Relaxed structures: Fm-3m MgSe(100) on Ibam SiS2(110)

4 cells of MgSe(100) on 2 of SiS2(110), with [001] along [001]; the film is strained by +1.4% and +1.0% in the plane and −0.4% along its normal. The learned potential PET-MAD placed the film on the substrate, for up to three pairs of terminations. DFT then relaxed up to 6 Å on each side of the interface, with the rest of the substrate held and the rest of the film rigid, and the same atoms of each slab alone.

The interface (28 Mg, 32 S, 28 Se and 16 Si atoms), relaxed in r2SCAN+rVV10:
104
Lattice="5.5245 0 0 0 11.0119 0 0 0 50.4" pbc="T T F"
S 5.522 2.63 6.83
S 2.76 8.136 6.83
S 2.758 4.526 8.062
S 5.52 10.031 8.062
Si 1.377 2.942 8.425
Si 4.142 2.942 8.424
Si 1.38 8.448 8.424
Si 4.139 8.447 8.425
S 2.76 1.352 8.764
S 5.523 6.858 8.764
S 5.521 3.262 10.017
S 2.759 8.768 10.017
S 2.762 5.273 11.702
S 0 10.779 11.702
S 2.762 1.712 12.845
S 0 7.218 12.845
Si 1.381 0.148 13.28
Si 4.143 0.148 13.28
Si 1.381 5.654 13.28
Si 4.143 5.654 13.28
S 0 4.09 13.715
S 2.762 9.596 13.715
S 0 0.529 14.858
S 2.762 6.035 14.858
S 2.762 2.446 16.512
S 0 7.952 16.512
S 0 4.391 17.656
S 2.762 9.897 17.656
Si 1.381 2.827 18.09
Si 4.143 2.827 18.09
Si 1.381 8.333 18.09
Si 4.143 8.333 18.09
S 0 1.263 18.525
S 2.762 6.769 18.525
S 2.761 3.207 19.664
S 0.001 8.715 19.663
S 1.158 1.557 22.266
S 4.356 4.807 22.255
S 1.59 7.061 22.266
S 3.916 10.315 22.253
Si 2.544 0.43 23.418
Si 5.308 0.419 23.413
Si 0.204 5.936 23.419
Si 2.965 5.924 23.415
S 3.936 1.655 24.488
S 1.577 4.689 24.48
S 4.337 7.162 24.488
S 1.171 10.195 24.479
Se 1.349 1.825 27.163
Se 4.155 4.519 27.165
Se 1.392 7.331 27.164
Se 4.112 10.025 27.165
Mg 4.116 1.767 27.349
Mg 1.388 4.578 27.348
Mg 4.15 7.273 27.349
Mg 1.353 10.084 27.347
Mg 1.363 1.808 29.897
Mg 4.142 4.537 29.897
Mg 1.38 7.314 29.897
Mg 4.125 10.043 29.897
Se 4.126 1.787 29.964
Se 1.379 4.558 29.963
Se 4.141 7.293 29.964
Se 1.363 10.064 29.963
Se 1.371 1.796 32.654
Mg 4.133 1.796 32.654
Mg 1.371 4.549 32.654
Se 4.133 4.549 32.654
Se 1.371 7.302 32.654
Mg 4.133 7.302 32.654
Mg 1.371 10.055 32.654
Se 4.133 10.055 32.654
Mg 1.371 1.796 35.367
Se 4.133 1.796 35.367
Se 1.371 4.549 35.367
Mg 4.133 4.549 35.367
Mg 1.371 7.302 35.367
Se 4.133 7.302 35.367
Se 1.371 10.055 35.367
Mg 4.133 10.055 35.367
Se 1.371 1.796 38.081
Mg 4.133 1.796 38.081
Mg 1.371 4.549 38.081
Se 4.133 4.549 38.081
Se 1.371 7.302 38.081
Mg 4.133 7.302 38.081
Mg 1.371 10.055 38.081
Se 4.133 10.055 38.081
Se 4.133 1.794 40.753
Se 1.371 4.547 40.753
Se 4.133 7.3 40.753
Se 1.371 10.053 40.753
Mg 1.377 1.799 40.852
Mg 4.139 4.552 40.852
Mg 1.377 7.305 40.852
Mg 4.139 10.058 40.852
Mg 4.14 1.797 43.369
Mg 1.378 4.55 43.369
Mg 4.14 7.303 43.369
Mg 1.378 10.056 43.369
Se 1.376 1.792 43.575
Se 4.138 4.545 43.575
Se 1.376 7.298 43.575
Se 4.138 10.051 43.575

The strained slab of Fm-3m MgSe(100) alone (28 Mg and 28 Se atoms), relaxed in r2SCAN+rVV10:
56
Lattice="5.5245 0 0 0 11.0119 0 0 0 30.24" pbc="T T F"
Se 1.368 1.795 6.895
Se 4.13 4.548 6.895
Se 1.368 7.301 6.895
Se 4.13 10.054 6.895
Mg 4.13 1.796 7.121
Mg 1.368 4.549 7.121
Mg 4.13 7.302 7.121
Mg 1.368 10.055 7.121
Mg 1.369 1.796 9.634
Mg 4.131 4.549 9.634
Mg 1.369 7.302 9.634
Mg 4.131 10.055 9.634
Se 4.13 1.796 9.725
Se 1.368 4.549 9.725
Se 4.13 7.302 9.725
Se 1.368 10.055 9.725
Se 1.369 1.798 12.407
Mg 4.131 1.798 12.407
Mg 1.369 4.551 12.407
Se 4.131 4.551 12.407
Se 1.369 7.304 12.407
Mg 4.131 7.304 12.407
Mg 1.369 10.057 12.407
Se 4.131 10.057 12.407
Mg 1.369 1.798 15.12
Se 4.131 1.798 15.12
Se 1.369 4.551 15.12
Mg 4.131 4.551 15.12
Mg 1.369 7.304 15.12
Se 4.131 7.304 15.12
Se 1.369 10.057 15.12
Mg 4.131 10.057 15.12
Se 1.369 1.798 17.833
Mg 4.131 1.798 17.833
Mg 1.369 4.551 17.833
Se 4.131 4.551 17.833
Se 1.369 7.304 17.833
Mg 4.131 7.304 17.833
Mg 1.369 10.057 17.833
Se 4.131 10.057 17.833
Se 4.131 1.796 20.506
Se 1.369 4.549 20.506
Se 4.131 7.302 20.506
Se 1.369 10.055 20.506
Mg 1.375 1.8 20.605
Mg 4.137 4.553 20.605
Mg 1.375 7.306 20.605
Mg 4.137 10.059 20.605
Mg 4.138 1.799 23.121
Mg 1.376 4.552 23.121
Mg 4.138 7.304 23.121
Mg 1.376 10.057 23.121
Se 1.374 1.794 23.328
Se 4.136 4.547 23.328
Se 1.374 7.3 23.328
Se 4.136 10.053 23.328
